Relaxed point defects in TeSeBe2 (P-4m2)

Each is one defect in a periodic cell, named by the atoms that it adds and removes. Nearby atoms may have rearranged, and its site needn't be the most stable one. Unless it was free, the lattice is the bulk crystal's, which may come from another functional.

One Se vacancy (Be24Se11Te12, charge +2), loosely relaxed in r2SCAN+rVV10:
47
Lattice="-3.8217 -7.6434 -5.3898 3.8217 -7.6434 5.3898 -7.6434 3.8217 5.3898" pbc="T T T"
Te -3.803 -7.655 -5.363
Se -5.839 -5.732 -2.664
Be -1.922 -11.509 -1.461
Be -5.76 -7.684 -1.486
Be -5.762 -3.79 -1.49
Be -1.907 -8.186 -1.155
Be -1.909 -3.275 -1.159
Te 0.014 -11.451 0.023
Te -7.641 -7.64 0.001
Te -3.848 -7.627 -0.028
Te -7.665 -3.836 0.027
Te -3.84 -3.84 -0.025
Be -0.569 -13.374 1.158
Be -7.082 -1.903 1.157
Be -3.853 -9.555 1.458
Be -0.044 -9.534 1.482
Be -7.58 -5.758 1.474
Be -3.778 -5.741 1.469
Be -0.031 -5.732 1.478
Be -3.77 -1.903 1.452
Be -0.006 -1.933 1.477
Se -5.749 -9.549 2.691
Se -1.939 -9.534 2.693
Se 1.893 -9.463 2.668
Se -9.535 -5.808 2.661
Se -5.695 -5.759 2.697
Se -1.905 -5.725 2.699
Se 1.903 -5.729 2.687
Se -5.637 -1.905 2.733
Se -1.889 -1.927 2.683
Be -5.739 -11.417 3.917
Be -5.726 -7.682 3.918
Be -1.921 -7.623 3.919
Be 1.898 -7.586 3.933
Be -5.696 -3.868 3.91
Be -1.916 -3.821 3.93
Be -5.708 0.048 3.917
Te -3.839 -7.615 5.419
Te -0.016 -7.632 5.388
Te -7.613 -3.801 5.369
Te -3.822 -3.826 5.393
Te -0.01 -3.818 5.387
Te -7.621 -0.022 5.368
Be -0.083 -5.72 6.843
Be -3.835 -1.911 6.839
Be -3.803 -5.701 6.872
Se -1.935 -5.701 8.107

One Se vacancy (Be24Se11Te12, charge -2), loosely relaxed in r2SCAN+rVV10:
47
Lattice="-3.8217 -7.6434 -5.3898 3.8217 -7.6434 5.3898 -7.6434 3.8217 5.3898" pbc="T T T"
Te -3.833 -7.592 -5.295
Be -3.765 -5.716 -3.551
Se -5.851 -5.712 -2.621
Be -1.894 -6.805 -2.331
Be -1.952 -4.664 -2.331
Be -1.889 -11.428 -1.434
Be -5.738 -7.646 -1.418
Be -5.762 -3.783 -1.378
Te -3.771 -7.593 -0.08
Te -0.064 -7.598 -0.083
Te -3.769 -3.863 -0.076
Te -0.064 -3.872 -0.083
Te -3.824 -11.445 0.01
Te -0.003 -11.499 0.102
Te -7.634 -7.646 0.052
Te -7.656 -3.746 0.132
Be -3.807 -9.48 1.427
Be 0.017 -9.484 1.419
Be -3.867 -5.732 1.421
Be 0.017 -5.739 1.416
Be -3.773 -1.975 1.433
Be 0.037 -1.972 1.407
Be -7.654 -5.728 1.494
Be -7.731 -1.918 1.869
Se -5.709 -9.538 2.738
Se -1.92 -9.53 2.706
Se -5.733 -5.752 2.747
Se -1.927 -5.742 2.712
Se 1.92 -5.73 2.715
Se -9.555 -5.638 2.664
Se -5.621 -1.923 2.741
Se -1.879 -1.922 2.692
Be -1.913 -3.828 3.928
Be -5.733 -11.438 4.023
Be -1.943 -7.651 3.965
Be 1.916 -7.673 3.956
Be -5.734 -7.642 4.018
Be -5.729 -3.822 3.984
Be -5.726 -0.023 3.992
Te -0.009 -7.652 5.411
Te -3.806 -3.825 5.429
Te -3.827 -7.709 5.516
Be -3.848 -5.735 6.883
Be -0.045 -5.721 6.878
Be -3.807 -1.912 6.894
Se -5.747 -5.821 8.061
Se -1.93 -5.712 8.148

One Se vacancy (Be24Se11Te12, charge +1, atomic moments summing to 0.3 μB), relaxed in r2SCAN+rVV10:
47
Lattice="-3.8217 -7.6434 -5.3898 3.8217 -7.6434 5.3898 -7.6434 3.8217 5.3898" pbc="T T T"
Te -3.814 -7.646 -5.359
Se -5.8 -5.729 -2.672
Be -1.916 -11.489 -1.454
Be -5.749 -7.665 -1.473
Be -5.757 -3.798 -1.469
Be -1.914 -3.557 -1.352
Be -1.911 -7.922 -1.343
Te 0.01 -11.454 0.028
Te -3.827 -7.625 -0.03
Te -7.659 -3.818 0.032
Te -3.827 -3.832 -0.029
Be -0.313 -13.369 1.331
Be -7.346 -1.904 1.34
Be -3.788 -1.911 1.446
Be -3.836 -9.547 1.452
Be -0.024 -9.531 1.472
Be -7.606 -5.748 1.464
Be -3.799 -5.732 1.456
Be -0.022 -5.731 1.461
Be -0.002 -1.933 1.463
Se -5.737 -9.551 2.696
Se -1.929 -9.537 2.697
Se 1.9 -9.507 2.679
Se -9.541 -5.774 2.667
Se -5.709 -5.747 2.698
Se -1.91 -5.73 2.696
Se 1.904 -5.726 2.688
Se -5.67 -1.911 2.721
Se -1.896 -1.917 2.685
Be -5.74 -11.432 3.937
Be -5.732 -7.665 3.93
Be -1.92 -7.632 3.933
Be 1.906 -7.606 3.933
Be -5.711 -3.847 3.924
Be -1.911 -3.82 3.924
Be -5.719 0.027 3.922
Te -3.84 -7.634 5.42
Te -0.002 -7.637 5.389
Te -7.641 -3.805 5.363
Te -3.815 -3.822 5.391
Te -0.008 -3.82 5.39
Te -7.641 -0.018 5.36
Te -3.823 -0.002 5.392
Be -0.055 -5.725 6.845
Be -3.828 -1.912 6.848
Be -3.815 -5.712 6.861
Se -1.929 -5.708 8.105

One Se vacancy (Be24Se11Te12, charge -1, atomic moments summing to 0.4 μB), loosely relaxed in r2SCAN+rVV10:
47
Lattice="-3.8217 -7.6434 -5.3898 3.8217 -7.6434 5.3898 -7.6434 3.8217 5.3898" pbc="T T T"
Te -3.811 -7.576 -5.304
Be -3.81 -5.656 -3.698
Se -5.823 -5.711 -2.67
Be -1.812 -7.087 -1.819
Be -1.998 -4.351 -1.807
Be -1.902 -11.419 -1.46
Be -5.732 -7.631 -1.458
Be -5.772 -3.799 -1.426
Te -3.742 -7.582 -0.115
Te -3.794 -3.858 -0.07
Te -3.825 -11.45 -0.006
Te -0.007 -11.472 0.047
Te -7.636 -7.651 0.018
Te -7.654 -3.781 0.087
Be -3.792 -9.496 1.406
Be -0.001 -9.517 1.435
Be -3.85 -5.739 1.428
Be 0.009 -5.733 1.427
Be -3.77 -1.941 1.421
Be 0.014 -1.942 1.405
Be -7.648 -5.739 1.474
Be -7.704 -1.979 1.749
Se 1.888 -9.634 2.694
Se -5.705 -9.535 2.695
Se -1.921 -9.534 2.696
Se -5.724 -5.75 2.722
Se -1.927 -5.748 2.704
Se 1.911 -5.726 2.696
Se -9.555 -5.645 2.659
Se -5.647 -1.936 2.707
Se -1.889 -1.915 2.685
Be -1.916 -3.829 3.921
Be -5.724 -0.023 3.943
Be -5.731 -11.434 3.984
Be -5.727 -7.652 3.983
Be -1.957 -7.659 3.971
Be 1.93 -7.66 3.954
Be -5.713 -3.827 3.953
Te -7.678 -3.789 5.322
Te -7.712 -0.048 5.285
Te -0.004 -7.642 5.388
Te -3.811 -3.836 5.418
Te -3.852 -7.722 5.515
Be -3.854 -5.749 6.879
Be -0.051 -5.722 6.855
Be -3.817 -1.913 6.868
Se -1.933 -5.716 8.127

One Se vacancy (Be24Se11Te12, charge -3, atomic moments summing to 0.5 μB), loosely relaxed in r2SCAN+rVV10:
47
Lattice="-3.8217 -7.6434 -5.3898 3.8217 -7.6434 5.3898 -7.6434 3.8217 5.3898" pbc="T T T"
Se -5.829 -5.688 -2.66
Be -1.83 -7.532 -1.576
Be -1.885 -11.38 -1.451
Be -5.714 -7.596 -1.45
Be -5.728 -3.791 -1.381
Te -0.079 -3.798 -0.054
Te -0.042 -15.206 0.032
Te -3.818 -11.419 0.029
Te -7.618 -7.608 0.035
Te -3.789 -7.59 -0.003
Te 0.002 -7.594 0.014
Te -3.758 -3.813 -0.044
Te -0.034 -11.43 0.061
Te -7.645 -3.745 0.064
Be -3.842 -5.649 1.44
Be 0.03 -5.635 1.428
Be -3.811 -1.946 1.439
Be 0.034 -1.913 1.395
Be -3.818 -9.48 1.481
Be 0.054 -9.479 1.493
Be -7.634 -5.683 1.481
Be -0.039 -13.337 1.622
Be -7.673 -1.94 1.718
Be -9.632 -2.004 2.506
Se -5.728 -9.509 2.745
Se -1.918 -9.499 2.734
Se 1.898 -9.443 2.707
Se -9.545 -5.687 2.687
Se -5.729 -5.71 2.746
Se -1.903 -5.68 2.711
Se 1.92 -5.65 2.72
Se -5.645 -1.871 2.746
Se -1.876 -1.867 2.694
Be 1.913 -7.606 3.895
Be -1.898 -3.766 3.932
Be -5.754 -11.423 4.01
Be -5.742 -7.605 4.03
Be -1.947 -7.582 3.978
Be -5.722 -3.77 3.966
Be -5.763 0.023 4.01
Te -0.008 -7.605 5.415
Te -3.796 -3.779 5.414
Te -3.823 -7.639 5.487
Be -3.895 -5.685 6.907
Be -0.058 -5.703 6.899
Be -3.817 -1.867 6.885
Se -1.953 -5.685 8.14

One Te vacancy (Be24Se12Te11, charge +2), relaxed in r2SCAN+rVV10:
47
Lattice="-3.8217 -7.6434 -5.3898 3.8217 -7.6434 5.3898 -7.6434 3.8217 5.3898" pbc="T T T"
Se -1.904 -9.559 -2.661
Se -5.748 -5.735 -2.653
Se -1.903 -5.731 -2.66
Be -1.921 -11.497 -1.433
Be -5.715 -7.643 -1.409
Be -1.936 -7.647 -1.421
Be -5.787 -3.795 -1.417
Be -1.959 -3.798 -1.422
Te -3.82 -11.464 0.001
Te -3.818 -7.637 0.03
Te -0.012 -7.646 -0.006
Te -7.76 -3.821 0.047
Te -3.863 -3.827 0.022
Be -0.024 -9.587 1.424
Be -0.026 -5.705 1.419
Be -3.796 -9.553 1.451
Be -7.646 -5.768 1.459
Be -3.831 -5.735 1.484
Be -7.643 -1.873 1.453
Be -3.83 -1.933 1.461
Be -0.005 -13.058 1.775
Be -0.005 -2.22 1.762
Se -5.748 -9.555 2.671
Se -1.9 -9.564 2.703
Se -5.751 -5.741 2.699
Se -1.894 -5.731 2.688
Se -5.742 -1.9 2.689
Se -1.92 -1.887 2.72
Be -5.429 -11.471 3.631
Be 1.601 -7.648 3.607
Be -5.687 -7.646 3.922
Be -1.86 -7.64 3.919
Be -5.749 -3.824 3.911
Be -1.911 -3.846 3.934
Be -5.714 -0.003 3.921
Te -7.62 -7.748 5.362
Te 0.109 -7.656 5.407
Te -3.782 -7.643 5.373
Te -3.83 -3.825 5.357
Te -3.828 -0.002 5.385
Te -7.65 0.102 5.358
Be -3.815 -5.721 6.791
Be 0.031 -5.721 6.815
Be -3.82 -1.932 6.793
Se -5.72 -5.757 8.049
Se -1.909 -5.747 8.044
Se -5.723 -1.897 8.043

One Te vacancy (Be24Se12Te11, charge +1, atomic moments summing to 0.3 μB), relaxed in r2SCAN+rVV10:
47
Lattice="-3.8217 -7.6434 -5.3898 3.8217 -7.6434 5.3898 -7.6434 3.8217 5.3898" pbc="T T T"
Se -1.917 -9.542 -2.684
Se -1.919 -5.75 -2.684
Se -5.732 -5.748 -2.681
Be -1.914 -11.481 -1.452
Be -1.947 -3.814 -1.45
Be -5.73 -7.644 -1.434
Be -1.924 -7.647 -1.43
Be -5.779 -3.819 -1.437
Te -3.817 -11.468 0.002
Te -3.828 -7.643 0.024
Te -7.754 -3.82 0.018
Te -3.852 -3.824 0.014
Te -0.017 -3.727 -0.017
Be -0.005 -5.707 1.442
Be -3.813 -9.563 1.463
Be -0.006 -9.586 1.45
Be -7.656 -5.746 1.456
Be -3.829 -5.734 1.475
Be -7.652 -1.894 1.453
Be -3.824 -1.917 1.458
Be -0.006 -13.301 1.591
Be -0.003 -1.982 1.585
Se -5.754 -9.565 2.691
Se -1.903 -9.568 2.705
Se -5.75 -5.743 2.698
Se -1.894 -5.724 2.691
Se -5.742 -1.898 2.689
Se -1.908 -1.887 2.697
Be -5.671 -11.473 3.798
Be 1.844 -7.645 3.793
Be -5.709 -7.654 3.925
Be -1.853 -7.641 3.92
Be -5.742 -3.822 3.913
Be -1.903 -3.825 3.928
Be -5.736 0.007 3.924
Te -7.632 -7.738 5.376
Te -3.784 -7.65 5.368
Te 0.103 -7.646 5.4
Te -7.64 -3.826 5.393
Te -3.827 -3.821 5.367
Te -3.829 0.001 5.385
Be -3.816 -5.734 6.808
Be 0.016 -5.725 6.839
Be -3.821 -1.919 6.815
Se -5.707 -5.738 8.073
Se -1.924 -5.733 8.068
Se -5.71 -1.911 8.072

One interstitial Se atom (Be24Se13Te12, charge -2), loosely relaxed in r2SCAN+rVV10:
49
Lattice="-3.8217 -7.6434 -5.3898 3.8217 -7.6434 5.3898 -7.6434 3.8217 5.3898" pbc="T T T"
Se -2.845 -7.582 -3.235
Se -5.868 -5.764 -2.693
Be -5.705 -7.674 -1.472
Be -1.784 -11.851 -1.384
Be -1.949 -7.027 -1.418
Be -5.813 -3.847 -1.425
Be -1.783 -3.428 -1.321
Te -3.824 -3.795 -0.002
Te 0.061 -11.712 0.114
Te -3.827 -7.565 0.062
Te -7.741 -3.826 0.085
Te 0.082 -3.612 0.149
Be -0.281 -13.774 1.294
Be -0.108 -9.652 1.328
Be -0.042 -5.682 1.321
Be -3.802 -9.548 1.408
Be -7.619 -5.841 1.526
Be -3.837 -5.696 1.511
Be -3.758 -1.907 1.465
Be -7.538 -1.818 1.534
Be 0.343 -1.939 1.875
Se 1.776 -9.508 2.514
Se -5.705 -9.546 2.634
Se -1.94 -9.587 2.677
Se -5.706 -5.734 2.741
Se -1.89 -5.72 2.664
Se -1.867 -1.952 2.724
Se -5.626 -1.88 2.721
Se -9.223 -6.265 2.927
Se -9.115 -1.332 2.932
Be 1.684 -7.642 3.59
Be -5.81 -11.455 3.87
Be -5.749 -7.696 3.944
Be -1.912 -7.642 3.875
Be -5.742 -3.807 3.924
Be -1.892 -3.833 3.925
Be -5.741 0.023 3.971
Te -3.792 -7.651 5.331
Te -0.023 -7.65 5.34
Te -7.702 -3.829 5.304
Te 0.031 -3.867 5.377
Te -3.816 -3.839 5.37
Te -3.782 -0.026 5.361
Be -0.085 -5.76 6.834
Be -3.869 -5.749 6.809
Be -3.831 -1.929 6.81
Se -5.826 -1.983 7.905
Se -1.958 -5.763 8.054
Te -4.107 -3.877 10.252

One interstitial Se atom (Be24Se13Te12, charge -1, atomic moments summing to 0.6 μB), loosely relaxed in r2SCAN+rVV10:
49
Lattice="-3.8217 -7.6434 -5.3898 3.8217 -7.6434 5.3898 -7.6434 3.8217 5.3898" pbc="T T T"
Se -2.674 -7.042 -3.091
Se -5.944 -5.768 -2.674
Be -1.869 -11.708 -1.385
Be -5.762 -7.675 -1.446
Be -5.802 -3.846 -1.449
Be -1.796 -3.515 -1.412
Be -2.041 -8.058 -1.321
Te -0.054 -7.657 -0.071
Te -3.794 -3.871 -0.077
Te 0.034 -11.596 0.078
Te -3.905 -7.735 0.109
Te -7.702 -3.808 0.061
Te 0.069 -3.632 0.131
Be -0.037 -5.686 1.349
Be -0.392 -13.586 1.351
Be -0.074 -9.591 1.381
Be -3.805 -5.752 1.444
Be -3.684 -1.951 1.401
Be -7.346 -1.776 1.391
Be -3.891 -9.635 1.506
Be -7.625 -5.764 1.512
Be 0.175 -1.659 1.603
Se 1.844 -5.779 2.601
Se -1.89 -5.712 2.635
Se -5.785 -9.606 2.704
Se -1.949 -9.59 2.675
Se -5.713 -5.747 2.705
Se -5.504 -1.91 2.66
Se -1.828 -1.892 2.681
Se -9.419 -6.067 2.846
Se -8.684 -1.379 2.98
Be 1.738 -7.662 3.704
Be -1.917 -7.63 3.833
Be -5.815 -11.481 3.944
Be -5.749 -7.699 3.926
Be -5.735 -3.813 3.891
Be -1.888 -3.809 3.883
Be -5.758 -0.01 3.938
Te 3.571 -7.713 5.104
Te -0.041 -7.679 5.325
Te -3.785 -7.598 5.28
Te -3.811 -3.814 5.346
Te -0.025 -3.894 5.4
Te -3.83 0.002 5.399
Be -0.14 -5.798 6.836
Be -3.862 -5.727 6.794
Be -3.855 -1.928 6.822
Se -5.822 -5.675 7.943
Se -1.993 -5.759 8.079

One interstitial Te atom (Be24Se12Te13, charge -2), loosely relaxed in r2SCAN+rVV10:
49
Lattice="-3.8217 -7.6434 -5.3898 3.8217 -7.6434 5.3898 -7.6434 3.8217 5.3898" pbc="T T T"
Se -5.838 -5.722 -2.83
Se -1.985 -5.554 -2.655
Te -3.731 -8.622 -2.138
Be -5.899 -7.916 -1.995
Be -1.815 -11.537 -1.537
Be -5.777 -3.89 -1.54
Be -1.931 -3.702 -1.425
Be -2.215 -7.2 -1.139
Te -3.818 -11.316 -0.057
Te -3.92 -3.845 -0.082
Te -0.136 -7.611 0.028
Te -7.639 -3.839 -0.028
Te 0.012 -3.792 0.033
Te -3.857 -7.298 0.573
Be -7.186 -5.873 1.253
Be -4.244 -1.982 1.33
Be 0.73 -1.901 1.269
Be -0.031 -13.399 1.454
Be -0.051 -9.54 1.456
Be -3.759 -9.436 1.5
Be 0.03 -5.711 1.499
Be -7.789 -1.923 1.473
Be -3.691 -5.425 1.798
Se -8.906 -6.197 2.404
Se -2.524 -2.236 2.48
Se -1.89 -9.567 2.74
Se -5.701 -9.5 2.684
Se 1.88 -9.527 2.688
Se -5.962 -1.881 2.702
Se -5.625 -5.57 2.835
Se -1.776 -5.645 2.847
Be -5.703 -11.422 3.836
Be 1.917 -7.673 3.92
Be -5.715 -7.578 3.934
Be -1.898 -7.621 3.922
Be -5.734 0.007 3.929
Be -5.853 -3.724 4.018
Be -2.006 -3.749 3.965
Te -3.638 -0.093 5.168
Te -7.56 -11.443 5.275
Te -3.82 -7.656 5.393
Te -7.623 -7.638 5.406
Te -0.025 -7.629 5.38
Te -3.892 -3.827 5.46
Be -0.058 -5.635 6.731
Be -3.78 -1.878 6.815
Be -3.857 -5.74 6.865
Se -1.923 -5.721 8.042
Se -5.696 -1.979 8.08

One interstitial Te atom (Be24Se12Te13, charge -1, atomic moments summing to 0.6 μB), loosely relaxed in r2SCAN+rVV10:
49
Lattice="-3.8217 -7.6434 -5.3898 3.8217 -7.6434 5.3898 -7.6434 3.8217 5.3898" pbc="T T T"
Se -5.769 -5.736 -2.765
Se -1.983 -5.524 -2.689
Te -3.382 -8.718 -2.105
Be -5.662 -7.832 -1.777
Be -1.876 -11.621 -1.494
Be -5.768 -3.853 -1.504
Be -1.963 -3.696 -1.455
Be -2.095 -7.1 -1.134
Te -3.838 -11.385 -0.007
Te -0.009 -11.446 -0.009
Te -0.103 -7.597 0.046
Te -7.664 -3.819 -0.014
Te -3.902 -3.777 -0.032
Te -0.036 -3.835 -0.032
Te -3.913 -7.315 0.438
Be 0.605 -1.925 1.134
Be -7.247 -5.806 1.263
Be -0.03 -13.365 1.436
Be -4.134 -1.918 1.411
Be -3.794 -9.455 1.484
Be -0.064 -9.539 1.451
Be 0.001 -5.705 1.505
Be -7.759 -1.894 1.465
Be -3.783 -5.435 1.734
Se -9.033 -6.432 2.225
Se -2.361 -2.105 2.551
Se -5.726 -9.503 2.681
Se -1.912 -9.549 2.72
Se 1.863 -9.524 2.676
Se -5.922 -1.89 2.7
Se -1.853 -5.66 2.796
Se -5.689 -5.589 2.825
Be -5.727 -11.425 3.852
Be 1.881 -7.694 3.923
Be -5.735 -7.592 3.933
Be -1.915 -7.614 3.93
Be -5.741 -0.002 3.914
Be -1.999 -3.756 3.95
Be -5.838 -3.72 4.014
Te -3.657 -0.08 5.182
Te -3.835 -7.632 5.387
Te -0.037 -7.619 5.395
Te -3.884 -3.823 5.442
Be -0.041 -5.682 6.806
Be -3.807 -1.884 6.815
Be -3.86 -5.729 6.864
Se -1.933 -5.722 8.068
Se -5.73 -2.025 8.083
Te -3.782 -3.786 10.672

Se in place of one Be atom (Be23Se13Te12, charge +2), loosely relaxed in r2SCAN+rVV10:
48
Lattice="-3.8217 -7.6434 -5.3898 3.8217 -7.6434 5.3898 -7.6434 3.8217 5.3898" pbc="T T T"
Se -6.113 -5.725 -2.534
Be -1.993 -11.487 -1.518
Be -5.772 -7.698 -1.426
Be -1.864 -7.681 -1.422
Be -5.773 -3.768 -1.436
Be -1.879 -3.788 -1.421
Te -3.813 -7.628 -0.041
Te -7.659 -3.809 0.038
Te -3.824 -3.832 -0.036
Be -3.818 -9.541 1.417
Be -3.807 -5.734 1.433
Be -7.466 -1.891 1.444
Be -3.783 -1.921 1.431
Se -0.024 -13.375 1.492
Be -0.023 -9.53 1.536
Be -7.615 -5.741 1.458
Be -0.021 -5.739 1.488
Be 0.016 -1.936 1.538
Se -5.721 -9.555 2.669
Se 1.895 -9.57 2.694
Se -1.936 -9.549 2.688
Se -9.528 -5.722 2.696
Se -5.714 -5.728 2.683
Se -1.917 -5.728 2.684
Se -5.632 -1.911 2.712
Se -1.9 -1.908 2.685
Se -9.177 -1.913 2.864
Be -5.651 -11.44 3.864
Be -5.634 -7.662 3.855
Be -1.917 -7.629 3.905
Be 1.814 -7.628 3.867
Be -5.696 -3.826 3.921
Be -1.918 -3.825 3.91
Be -5.718 -0.007 3.934
Te -7.635 -7.48 5.254
Te -7.641 3.664 5.258
Te -3.81 -7.645 5.386
Te -0.017 -7.647 5.383
Te -7.602 -3.837 5.406
Te -3.814 -3.832 5.387
Te -0.015 -3.818 5.377
Te -7.621 0.008 5.416
Te -3.838 -0.011 5.423
Be -3.861 -5.733 6.825
Be -0.165 -5.728 6.795
Be -3.821 -1.935 6.836
Se -1.993 -5.739 8.094
Se -5.725 -1.916 8.072

Te in place of one Be atom (Be23Se12Te13, charge +2), loosely relaxed in r2SCAN+rVV10:
48
Lattice="-3.8217 -7.6434 -5.3898 3.8217 -7.6434 5.3898 -7.6434 3.8217 5.3898" pbc="T T T"
Se -6.261 -5.732 -2.503
Be -1.998 -11.485 -1.526
Be -5.81 -7.703 -1.422
Be -1.825 -7.675 -1.401
Be -5.819 -3.769 -1.435
Be -1.84 -3.786 -1.396
Te -3.817 -7.62 -0.069
Te -3.833 -3.839 -0.068
Te -7.673 -3.794 0.054
Be -3.824 -9.539 1.397
Be -3.805 -5.732 1.416
Be -7.406 -1.88 1.437
Be -3.761 -1.923 1.411
Be -0.02 -9.52 1.526
Be -7.612 -5.736 1.462
Be -0.018 -5.737 1.492
Be 0.032 -1.944 1.533
Te -0.019 -13.372 1.623
Se -5.717 -9.554 2.662
Se -1.944 -9.559 2.667
Se 1.887 -9.583 2.696
Se -9.521 -5.707 2.703
Se -5.704 -5.725 2.676
Se -1.922 -5.731 2.674
Se -5.586 -1.914 2.703
Se -1.893 -1.905 2.672
Se -9.041 -1.901 2.909
Be -5.624 -7.66 3.842
Be -5.65 -11.438 3.858
Be -1.924 -7.636 3.885
Be 1.804 -7.634 3.862
Be -5.688 -3.825 3.921
Be -1.921 -3.825 3.897
Be -5.709 -0.015 3.938
Te -7.633 -7.448 5.219
Te -3.805 -7.641 5.377
Te -0.031 -7.649 5.367
Te -7.584 -3.83 5.431
Te -3.809 -3.834 5.385
Te -0.021 -3.817 5.364
Te -7.595 0.006 5.442
Te -3.844 -0.022 5.45
Be -3.883 -5.733 6.822
Be -0.236 -5.731 6.774
Be -3.829 -1.945 6.847
Se -2.034 -5.746 8.096
Se -5.729 -1.921 8.081
Te -3.824 -4.004 10.622

Te in place of one Be atom (Be23Se12Te13, charge +1, atomic moments summing to 0.6 μB), loosely relaxed in r2SCAN+rVV10:
48
Lattice="-3.8217 -7.6434 -5.3898 3.8217 -7.6434 5.3898 -7.6434 3.8217 5.3898" pbc="T T T"
Te -3.853 -6.049 -3.513
Se -6.294 -5.703 -2.488
Be -1.944 -11.457 -1.509
Be -5.82 -7.676 -1.414
Be -1.81 -7.656 -1.392
Be -5.823 -3.752 -1.441
Be -1.831 -3.771 -1.42
Te -3.818 -7.614 -0.05
Te -3.823 -3.836 -0.081
Te -7.678 -3.775 0.054
Be -3.825 -9.538 1.405
Be -3.81 -5.719 1.419
Be -7.418 -1.857 1.432
Be -3.755 -1.919 1.407
Be -0.014 -9.593 1.475
Be -0.007 -5.759 1.471
Be -7.623 -5.72 1.47
Be 0.043 -1.944 1.484
Se -1.939 -9.553 2.662
Se 1.89 -9.574 2.681
Se -5.714 -9.541 2.657
Se -9.535 -5.683 2.696
Se -5.698 -5.704 2.663
Se -1.915 -5.717 2.667
Se 1.901 -5.734 2.689
Se -5.586 -1.9 2.692
Se -1.883 -1.888 2.659
Se -9.029 -1.87 2.911
Be -5.657 -11.423 3.849
Be 1.809 -7.627 3.848
Be -5.679 -7.629 3.859
Be -1.922 -7.629 3.876
Be -5.696 -3.819 3.917
Be -1.913 -3.807 3.891
Be -5.713 -0.007 3.94
Te -7.629 -7.525 5.232
Te -3.807 -7.631 5.359
Te -0.027 -7.641 5.363
Te -7.572 -3.863 5.444
Te -3.807 -3.816 5.378
Te -0.013 -3.805 5.351
Te -7.597 -0.019 5.441
Te -3.855 -0.021 5.464
Be -3.883 -5.728 6.811
Be -0.227 -5.715 6.762
Be -3.837 -1.939 6.861
Se -2.031 -5.738 8.082
Te -3.829 -4.008 10.58

Be in place of one Se atom (Be25Se11Te12, charge +2), relaxed in r2SCAN+rVV10:
48
Lattice="-3.8217 -7.6434 -5.3898 3.8217 -7.6434 5.3898 -7.6434 3.8217 5.3898" pbc="T T T"
Se -5.681 -5.727 -2.692
Be -3.371 -5.715 -1.631
Be -1.875 -11.505 -1.46
Be -1.925 -7.8 -1.474
Be -5.773 -7.675 -1.489
Be -5.76 -3.791 -1.487
Be -1.949 -3.734 -1.522
Te -3.8 -11.455 -0.016
Te -7.636 -7.643 -0.002
Te -3.837 -7.636 -0.032
Te -11.402 -3.801 0.025
Te -7.643 -3.841 0.004
Te -3.83 -3.814 -0.012
Be -7.119 -1.905 1.166
Be 0.01 -9.53 1.403
Be 0.013 -5.725 1.407
Be 0.028 -1.942 1.389
Be 0.048 -13.362 1.485
Be -3.788 -9.64 1.526
Be -7.6 -5.752 1.462
Be -3.798 -5.735 1.513
Be -3.71 -1.815 1.506
Se -9.541 -5.767 2.64
Se -5.713 -9.543 2.662
Se -1.878 -9.533 2.685
Se -5.704 -5.758 2.692
Se -1.874 -5.724 2.673
Se -5.609 -1.921 2.695
Se -1.839 -1.926 2.678
Be -5.724 -11.43 3.906
Be -5.71 -7.672 3.92
Be -1.893 -7.617 3.909
Be 1.96 -7.603 3.928
Be -5.693 -3.862 3.909
Be -1.902 -3.832 3.921
Be -5.697 0.035 3.896
Te -7.649 -3.793 5.299
Te -7.658 -0.031 5.272
Te -7.594 -7.655 5.407
Te -3.804 -7.613 5.395
Te 0.034 -7.64 5.363
Te -3.806 -3.829 5.381
Be -0.08 -5.725 6.785
Be -3.82 -1.92 6.826
Be -3.804 -5.71 6.857
Se -5.743 -5.705 8.048
Se -1.895 -5.707 8.08
Se -5.725 -1.911 8.051

Be in place of one Se atom (Be25Se11Te12, charge +4), loosely relaxed in r2SCAN+rVV10:
48
Lattice="-3.8217 -7.6434 -5.3898 3.8217 -7.6434 5.3898 -7.6434 3.8217 5.3898" pbc="T T T"
Se -5.77 -5.744 -2.697
Be -5.659 -7.761 -1.578
Be -1.848 -11.548 -1.485
Be -1.816 -8.145 -1.257
Be -1.805 -3.351 -1.285
Te -7.569 -7.652 -0.055
Te -3.768 -7.648 -0.063
Be -5.83 -5.724 -0.117
Te -3.766 -3.851 -0.071
Te -3.762 -11.476 -0.044
Te -11.376 -3.846 -0.005
Te -7.595 -3.846 -0.014
Be -0.401 -13.376 1.146
Be -6.964 -1.875 1.112
Be -3.798 -9.601 1.433
Be 0.043 -9.538 1.428
Be 0.06 -5.756 1.42
Be 0.055 -1.951 1.409
Be -3.71 -1.88 1.424
Be -7.599 -5.776 1.521
Be -3.655 -5.757 1.452
Se -1.869 -9.516 2.631
Se -9.501 -5.837 2.634
Se -5.633 -5.763 2.624
Se -1.821 -1.967 2.621
Se -5.672 -9.59 2.654
Se -1.811 -5.74 2.654
Se -5.551 -1.897 2.696
Be -5.715 -11.468 3.84
Be -1.848 -11.377 3.797
Be -5.673 0.072 3.83
Be -5.663 -7.743 3.877
Be -1.84 -7.623 3.887
Be 1.979 -7.593 3.878
Be -5.628 -3.834 3.866
Be -1.839 -3.847 3.889
Te 0.076 -7.64 5.34
Te -7.552 -3.819 5.304
Te -3.747 -3.823 5.329
Te -7.548 -0.04 5.317
Te -7.55 -7.628 5.369
Te -3.777 -7.621 5.357
Be -3.764 -5.704 6.806
Be -0.064 -5.733 6.776
Be -3.746 -1.966 6.841
Se -5.681 -5.653 8.01
Se -1.887 -5.708 8.038
Se -5.66 -1.913 8.024
